Relaxed surfaces of Cs2SnGeBr6 (R3)

Miller indices refer to the conventional cell with roughly a = 8.0 Å, c = 20.0 Å. A slab's termination, or an adsorbate's site, needn't be the most stable one. Unless it was free, the lattice is the bulk crystal's, which may come from another functional.

A (01-12) slab (18 Br, 6 Cs, 3 Ge and 3 Sn atoms), relaxed in r2SCAN+rVV10 with the first 10 atoms held:
30
Lattice="8.0062 0 0 0 7.988 0 0 0 30.5912" pbc="T T F"
Br 6.131 2.042 13.845
Br 2.034 1.858 13.852
Ge 0.189 0 13.985
Sn 4.161 3.994 13.963
Br 1.949 6.044 13.973
Br 6.041 6.036 13.972
Br 0.095 0.085 16.604
Cs 4.108 0 16.746
Br 4.093 3.904 16.736
Cs 0.103 3.994 16.745
Sn 0.302 0.003 8.345
Ge 4.351 3.997 8.473
Br 6.02 5.865 8.519
Br 6.016 2.122 8.626
Br 2.088 6.021 8.574
Br 2.086 1.966 8.683
Cs 0.1 4.017 11.049
Cs 4.107 7.969 11.042
Br 4.03 4.064 11.051
Br 7.965 7.918 11.114
Br 2.112 5.982 19.449
Br 2.115 2.001 19.547
Br 6.024 5.896 19.465
Br 6.02 2.083 19.557
Ge 4.168 3.985 19.617
Sn 0.144 7.983 19.593
Cs 0.126 4.031 21.891
Cs 4.096 7.94 21.89
Br 4.151 4.046 22.316
Br 0.19 7.913 22.453
